Relaxed structures from a DFT study of Co on Al's site in AlAs (F-43m)

They can include metastable forms and reference structures, such as a clean host or a free molecule. Learned potentials proposed many of the starting structures, and made any amorphous part.

A periodic cell (Al255As256Co, net moment 2 μB), relaxed in r2SCAN:
512
Lattice="0 0 -22.7147 0 -22.7147 0 -22.7147 0 0" pbc="T T T"
Co -22.71 -22.708 -22.711
Al -2.848 -19.862 -22.708
Al -5.684 -5.683 -22.709
Al -0.001 -5.684 -22.712
Al -19.863 -2.849 -22.71
Al -2.85 -2.849 -22.7
Al -5.684 0 -22.712
As -1.417 -21.332 -21.375
As -21.333 -1.418 -21.377
As -18.455 -21.291 -21.309
As -12.777 -21.294 -21.296
As -7.103 -21.294 -21.294
As -21.292 -18.454 -21.308
As -15.615 -18.455 -21.297
As -9.94 -18.454 -21.295
As -4.271 -18.444 -21.293
As -18.455 -15.615 -21.297
As -12.777 -15.616 -21.295
As -7.103 -15.612 -21.294
As -1.421 -15.613 -21.296
As -21.295 -12.776 -21.295
As -15.616 -12.777 -21.295
As -9.94 -12.776 -21.294
As -4.261 -12.776 -21.295
As -18.455 -9.939 -21.295
As -12.777 -9.939 -21.294
As -7.101 -9.939 -21.294
As -1.42 -9.939 -21.294
As -21.294 -7.103 -21.294
As -15.613 -7.102 -21.294
As -9.94 -7.1 -21.294
As -4.263 -7.104 -21.293
As -18.445 -4.271 -21.294
As -12.777 -4.26 -21.295
As -7.104 -4.262 -21.293
As -1.427 -4.275 -21.292
As -15.614 -1.42 -21.296
As -9.94 -1.42 -21.294
As -4.274 -1.426 -21.292
Al -2.831 -22.71 -19.91
Al -17.038 -19.877 -19.882
Al -11.358 -19.875 -19.875
Al -5.681 -19.874 -19.876
Al -0.007 -19.899 -19.928
Al -19.877 -17.037 -19.882
Al -14.197 -17.036 -19.876
Al -8.52 -17.035 -19.875
Al -2.842 -17.034 -19.879
Al -17.037 -14.196 -19.876
Al -11.359 -14.197 -19.874
Al -5.68 -14.196 -19.875
Al -0.001 -14.195 -19.877
Al -19.876 -11.358 -19.875
Al -14.197 -11.358 -19.874
Al -8.52 -11.358 -19.874
Al -2.841 -11.358 -19.874
Al -17.036 -8.519 -19.875
Al -11.359 -8.519 -19.874
Al -5.682 -8.521 -19.873
Al -0.001 -8.52 -19.874
Al -19.875 -5.68 -19.877
Al -14.197 -5.679 -19.875
Al -8.522 -5.681 -19.873
Al -2.844 -5.687 -19.871
Al -17.036 -2.841 -19.88
Al -11.358 -2.84 -19.874
Al -5.687 -2.843 -19.872
Al 0.002 -2.831 -19.91
Al -19.902 -0.004 -19.93
Al -14.196 -0.001 -19.877
Al -8.521 0 -19.874
As -21.305 -21.303 -18.485
As -15.619 -21.296 -18.46
As -9.94 -21.295 -18.455
As -4.255 -21.299 -18.469
As -18.459 -18.458 -18.463
As -12.779 -18.456 -18.455
As -7.1 -18.455 -18.455
As -1.419 -18.472 -18.481
As -21.296 -15.618 -18.46
As -15.618 -15.617 -18.456
As -9.939 -15.616 -18.454
As -4.26 -15.616 -18.455
As -18.457 -12.778 -18.455
As -12.778 -12.778 -18.454
As -7.099 -12.777 -18.454
As -1.42 -12.777 -18.455
As -21.295 -9.939 -18.454
As -15.617 -9.938 -18.454
As -9.939 -9.938 -18.454
As -4.26 -9.939 -18.454
As -18.456 -7.1 -18.455
As -12.778 -7.098 -18.454
As -7.1 -7.099 -18.454
As -1.421 -7.103 -18.454
As -21.3 -4.254 -18.47
As -15.617 -4.259 -18.456
As -9.94 -4.259 -18.454
As -4.262 -4.261 -18.456
As -18.475 -1.418 -18.483
As -12.777 -1.42 -18.455
As -7.103 -1.42 -18.454
As -1.421 -1.42 -18.478
Al -19.885 -19.884 -17.056
Al -0.001 -17.048 -17.052
Al -17.05 0 -17.053
Al -0.004 -0.003 -17.055
Al -14.199 -19.877 -17.038
Al -8.518 -19.876 -17.036
Al -2.838 -19.88 -17.049
Al -17.039 -17.039 -17.04
Al -11.358 -17.037 -17.035
Al -5.678 -17.037 -17.037
Al -19.877 -14.199 -17.038
Al -14.199 -14.198 -17.036
Al -8.518 -14.198 -17.035
Al -2.839 -14.197 -17.036
Al -17.038 -11.358 -17.035
Al -11.359 -11.358 -17.034
Al -5.679 -11.358 -17.034
Al -0.001 -11.358 -17.035
Al -19.877 -8.518 -17.036
Al -14.198 -8.518 -17.035
Al -8.519 -8.518 -17.034
Al -2.84 -8.52 -17.033
Al -17.038 -5.678 -17.037
Al -11.359 -5.678 -17.034
Al -5.68 -5.679 -17.035
Al -0.002 -5.674 -17.044
Al -19.882 -2.837 -17.049
Al -14.198 -2.839 -17.037
Al -8.52 -2.84 -17.033
Al -2.836 -2.835 -17.049
Al -11.358 0 -17.035
Al -5.675 -0.001 -17.043
As -18.464 -21.297 -15.627
As -12.78 -21.296 -15.617
As -7.095 -21.296 -15.62
As -1.419 -21.298 -15.626
As -21.298 -18.463 -15.627
As -15.62 -18.458 -15.619
As -9.938 -18.457 -15.615
As -4.256 -18.459 -15.623
As -18.458 -15.619 -15.619
As -12.779 -15.617 -15.616
As -7.098 -15.617 -15.616
As -1.419 -15.625 -15.625
As -21.296 -12.779 -15.617
As -15.618 -12.778 -15.616
As -9.938 -12.777 -15.615
As -4.258 -12.778 -15.615
As -18.457 -9.938 -15.615
As -12.778 -9.937 -15.615
As -7.098 -9.937 -15.614
As -1.42 -9.938 -15.614
As -21.297 -7.094 -15.62
As -15.618 -7.097 -15.616
As -9.938 -7.097 -15.614
As -4.259 -7.098 -15.615
As -18.46 -4.255 -15.624
As -12.779 -4.257 -15.615
As -7.099 -4.259 -15.615
As -1.421 -4.256 -15.623
As -21.299 -1.418 -15.626
As -15.626 -1.418 -15.626
As -9.939 -1.419 -15.614
As -4.256 -1.42 -15.623
Al -17.042 -19.878 -14.203
Al -11.358 -19.877 -14.196
Al -5.676 -19.877 -14.2
Al -0.002 -19.88 -14.203
Al -19.879 -17.042 -14.203
Al -14.199 -17.038 -14.198
Al -8.517 -17.038 -14.196
Al -2.838 -17.04 -14.2
Al -17.038 -14.199 -14.198
Al -11.358 -14.198 -14.196
Al -5.678 -14.198 -14.196
Al 0 -14.203 -14.201
Al -19.877 -11.358 -14.196
Al -14.198 -11.357 -14.196
Al -8.518 -11.357 -14.195
Al -2.839 -11.358 -14.195
Al -17.038 -8.516 -14.196
Al -11.358 -8.517 -14.195
Al -5.678 -8.517 -14.195
Al -0.001 -8.515 -14.198
Al -19.878 -5.675 -14.2
Al -14.199 -5.677 -14.196
Al -8.518 -5.677 -14.195
Al -2.838 -5.675 -14.2
Al -17.041 -2.837 -14.201
Al -11.359 -2.838 -14.195
Al -5.676 -2.838 -14.2
Al -0.001 -2.837 -14.202
Al -19.88 -0.001 -14.203
Al -14.204 0 -14.201
Al -8.515 0 -14.198
Al -2.838 0 -14.202
As -21.297 -21.296 -12.78
As -15.622 -21.296 -12.78
As -9.936 -21.296 -12.777
As -4.256 -21.296 -12.779
As -18.46 -18.459 -12.781
As -12.779 -18.457 -12.777
As -7.095 -18.458 -12.778
As -1.419 -18.459 -12.78
As -21.296 -15.621 -12.78
As -15.619 -15.618 -12.778
As -9.937 -15.617 -12.777
As -4.257 -15.619 -12.778
As -18.458 -12.778 -12.778
As -12.778 -12.777 -12.777
As -7.097 -12.777 -12.776
As -1.419 -12.78 -12.778
As -21.296 -9.935 -12.777
As -15.618 -9.937 -12.777
As -9.937 -9.937 -12.776
As -4.258 -9.936 -12.775
As -18.458 -7.095 -12.779
As -12.778 -7.096 -12.776
As -7.097 -7.096 -12.774
As -1.419 -7.094 -12.778
As -21.297 -4.255 -12.779
As -15.62 -4.256 -12.779
As -9.937 -4.257 -12.775
As -4.257 -4.256 -12.778
As -18.46 -1.418 -12.78
As -12.781 -1.418 -12.778
As -7.095 -1.419 -12.778
As -1.419 -1.418 -12.78
Al -19.878 -19.878 -11.358
Al -14.201 -19.877 -11.359
Al -8.515 -19.876 -11.357
Al -2.837 -19.878 -11.357
Al -17.039 -17.039 -11.36
Al -11.358 -17.037 -11.358
Al -5.676 -17.039 -11.357
Al 0 -17.04 -11.358
Al -19.877 -14.2 -11.359
Al -14.198 -14.197 -11.358
Al -8.517 -14.197 -11.357
Al -2.838 -14.2 -11.357
Al -17.038 -11.357 -11.358
Al -11.358 -11.357 -11.357
Al -5.677 -11.357 -11.356
Al 0 -11.357 -11.357
Al -19.877 -8.515 -11.357
Al -14.198 -8.517 -11.357
Al -8.517 -8.516 -11.356
Al -2.838 -8.514 -11.356
Al -17.039 -5.675 -11.357
Al -11.358 -5.677 -11.357
Al -5.676 -5.675 -11.356
Al 0 -5.674 -11.357
Al -19.878 -2.837 -11.357
Al -14.2 -2.837 -11.357
Al -8.515 -2.837 -11.356
Al -2.837 -2.837 -11.357
Al -17.041 0 -11.358
Al -11.358 0.001 -11.357
Al -5.675 0 -11.357
Al 0 0 -11.358
As -18.459 -21.296 -9.936
As -12.779 -21.295 -9.939
As -7.094 -21.295 -9.936
As -1.418 -21.295 -9.935
As -21.296 -18.458 -9.936
As -15.619 -18.457 -9.938
As -9.936 -18.457 -9.939
As -4.256 -18.458 -9.936
As -18.458 -15.619 -9.939
As -12.777 -15.617 -9.939
As -7.097 -15.617 -9.939
As -1.419 -15.62 -9.937
As -21.296 -12.779 -9.939
As -15.617 -12.777 -9.939
As -9.937 -12.777 -9.938
As -4.257 -12.777 -9.938
As -18.457 -9.936 -9.939
As -12.777 -9.936 -9.938
As -7.097 -9.936 -9.937
As -1.418 -9.934 -9.936
As -21.296 -7.093 -9.936
As -15.618 -7.096 -9.939
As -9.936 -7.096 -9.937
As -4.256 -7.093 -9.934
As -18.458 -4.256 -9.936
As -12.778 -4.257 -9.938
As -7.094 -4.255 -9.934
As -1.418 -4.255 -9.935
As -21.296 -1.418 -9.935
As -15.62 -1.418 -9.937
As -9.934 -1.418 -9.936
As -4.255 -1.417 -9.935
Al -17.039 -19.876 -8.516
Al -11.358 -19.876 -8.52
Al -5.674 -19.877 -8.513
Al 0.001 -19.878 -8.512
Al -19.876 -17.038 -8.516
Al -14.198 -17.037 -8.52
Al -8.517 -17.037 -8.519
Al -2.837 -17.04 -8.514
Al -17.037 -14.198 -8.52
Al -11.357 -14.197 -8.519
Al -5.677 -14.197 -8.518
Al 0 -14.2 -8.517
Al -19.876 -11.357 -8.521
Al -14.197 -11.357 -8.519
Al -8.517 -11.356 -8.518
Al -2.838 -11.356 -8.518
Al -17.037 -8.516 -8.519
Al -11.357 -8.516 -8.518
Al -5.676 -8.515 -8.517
Al 0.001 -8.512 -8.514
Al -19.877 -5.674 -8.514
Al -14.198 -5.677 -8.519
Al -8.516 -5.676 -8.517
Al -2.836 -5.672 -8.512
Al -17.04 -2.837 -8.514
Al -11.357 -2.837 -8.518
Al -5.673 -2.836 -8.512
Al 0 -2.835 -8.512
Al -19.878 0.002 -8.512
Al -14.2 0.001 -8.517
Al -8.512 0.001 -8.513
Al -2.836 0.001 -8.512
As -21.296 -21.296 -7.089
As -15.62 -21.295 -7.096
As -9.937 -21.295 -7.099
As -4.252 -21.294 -7.09
As -18.458 -18.457 -7.095
As -12.777 -18.456 -7.101
As -7.097 -18.456 -7.098
As -1.418 -18.459 -7.091
As -21.296 -15.619 -7.096
As -15.617 -15.616 -7.101
As -9.937 -15.616 -7.1
As -4.258 -15.617 -7.098
As -18.456 -12.776 -7.101
As -12.777 -12.776 -7.1
As -7.097 -12.776 -7.1
As -1.419 -12.777 -7.1
As -21.296 -9.937 -7.1
As -15.617 -9.936 -7.1
As -9.936 -9.936 -7.099
As -4.257 -9.935 -7.098
As -18.456 -7.097 -7.098
As -12.777 -7.096 -7.1
As -7.096 -7.095 -7.097
As -1.417 -7.088 -7.088
As -21.294 -4.252 -7.09
As -15.617 -4.258 -7.099
As -9.936 -4.256 -7.098
As -4.252 -4.252 -7.088
As -18.459 -1.418 -7.092
As -12.777 -1.419 -7.1
As -7.088 -1.416 -7.088
As -1.415 -1.415 -7.089
Al -5.666 -22.71 -5.662
Al -19.876 -19.876 -5.668
Al -14.197 -19.875 -5.68
Al -8.518 -19.875 -5.679
Al -2.832 -19.878 -5.663
Al -17.036 -17.035 -5.68
Al -11.358 -17.036 -5.681
Al -5.678 -17.036 -5.678
Al 0.001 -17.04 -5.671
Al -19.875 -14.196 -5.68
Al -14.197 -14.196 -5.681
Al -8.517 -14.196 -5.68
Al -2.839 -14.196 -5.679
Al -17.036 -11.357 -5.681
Al -11.357 -11.356 -5.68
Al -5.677 -11.356 -5.68
Al 0 -11.357 -5.68
Al -19.875 -8.518 -5.68
Al -14.197 -8.517 -5.68
Al -8.517 -8.516 -5.679
Al -2.837 -8.516 -5.677
Al -22.711 -5.666 -5.663
Al -17.036 -5.677 -5.678
Al -11.356 -5.677 -5.68
Al -5.676 -5.675 -5.675
Al -19.878 -2.832 -5.664
Al -14.197 -2.838 -5.68
Al -8.516 -2.837 -5.676
Al -2.831 -2.831 -5.663
Al -17.04 0.002 -5.671
Al -11.358 0.001 -5.68
Al 0.002 0.002 -5.66
As -12.777 -21.294 -4.261
As -7.1 -21.294 -4.257
As -15.614 -18.454 -4.261
As -9.938 -18.455 -4.261
As -4.259 -18.454 -4.256
As -18.454 -15.613 -4.262
As -12.776 -15.615 -4.262
As -7.099 -15.616 -4.26
As -1.42 -15.614 -4.259
As -21.295 -12.776 -4.261
As -15.615 -12.776 -4.262
As -9.937 -12.776 -4.261
As -4.259 -12.776 -4.26
As -18.455 -9.938 -4.261
As -12.776 -9.936 -4.261
As -7.097 -9.936 -4.26
As -1.419 -9.938 -4.26
As -21.294 -7.1 -4.257
As -15.616 -7.098 -4.26
As -9.936 -7.097 -4.26
As -4.257 -7.096 -4.257
As -18.455 -4.259 -4.256
As -12.777 -4.259 -4.26
As -7.096 -4.256 -4.256
As -15.615 -1.419 -4.259
As -9.939 -1.419 -4.259
As -18.46 -21.296 -4.247
As -1.41 -21.292 -4.235
As -21.296 -18.459 -4.247
As -1.413 -4.24 -4.231
As -21.293 -1.411 -4.235
As -4.239 -1.413 -4.23
Al -19.885 -22.697 -2.801
Al -2.815 -22.7 -2.789
Al -22.698 -19.884 -2.801
Al -17.033 -19.872 -2.841
Al -11.358 -19.874 -2.84
Al -5.683 -19.871 -2.838
Al -19.873 -17.033 -2.841
Al -14.196 -17.034 -2.841
Al -8.521 -17.034 -2.841
Al -2.839 -17.032 -2.838
Al -17.035 -14.195 -2.841
Al -11.357 -14.195 -2.841
Al -5.68 -14.195 -2.84
Al 0 -14.195 -2.84
Al -19.875 -11.357 -2.841
Al -14.196 -11.357 -2.841
Al -8.518 -11.356 -2.84
Al -2.84 -11.357 -2.84
Al -17.034 -8.52 -2.841
Al -11.357 -8.517 -2.84
Al -5.678 -8.517 -2.838
Al 0 -8.52 -2.839
Al -19.871 -5.684 -2.839
Al -14.195 -5.68 -2.841
Al -8.518 -5.677 -2.838
Al -2.837 -5.677 -2.832
Al -22.701 -2.817 -2.791
Al -17.033 -2.839 -2.838
Al -11.358 -2.839 -2.84
Al -5.677 -2.836 -2.832
Al -14.196 0.001 -2.84
Al -8.52 0.001 -2.838
As -21.322 -21.323 -1.356
As -15.614 -21.294 -1.422
As -9.939 -21.294 -1.42
As -4.27 -21.285 -1.411
As -12.776 -18.454 -1.421
As -7.103 -18.452 -1.419
As -18.446 -18.445 -1.425
As -1.425 -18.449 -1.417
As -21.294 -15.613 -1.422
As -15.613 -15.612 -1.422
As -9.939 -15.614 -1.42
As -4.262 -15.613 -1.42
As -18.455 -12.776 -1.421
As -12.776 -12.775 -1.421
As -7.1 -12.776 -1.42
As -1.42 -12.776 -1.42
As -21.294 -9.939 -1.42
As -15.615 -9.939 -1.421
As -9.938 -9.938 -1.421
As -4.26 -9.939 -1.42
As -18.452 -7.103 -1.42
As -12.776 -7.099 -1.42
As -7.1 -7.1 -1.419
As -1.42 -7.103 -1.418
As -21.285 -4.271 -1.412
As -15.613 -4.261 -1.421
As -9.939 -4.259 -1.42
As -4.266 -4.265 -1.417
As -18.45 -1.424 -1.418
As -12.777 -1.42 -1.42
As -7.103 -1.419 -1.418
As -1.4 -1.402 -1.33
Al -19.871 -19.87 -0.021
Al -14.196 -19.875 -0.002
Al -8.52 -19.874 0
Al -17.032 -17.031 -0.002
Al -11.358 -17.035 0
Al -5.685 -17.029 -0.002
Al -0.002 -17.032 -0.003
Al -19.875 -14.195 -0.002
Al -14.195 -14.194 0
Al -8.521 -14.194 0
Al -2.841 -14.195 0
Al -17.035 -11.358 0
Al -11.357 -11.357 0
Al -5.681 -11.357 0
Al 0 -11.358 0
Al -19.874 -8.52 0
Al -14.195 -8.52 0
Al -8.52 -8.519 0.001
Al -2.841 -8.52 0.001
Al -17.03 -5.685 -0.002
Al -11.358 -5.68 0
Al -14.195 -2.84 -0.001
Al -8.521 -2.84 0.002
Al -17.033 -0.001 -0.003
Al -11.358 0 0
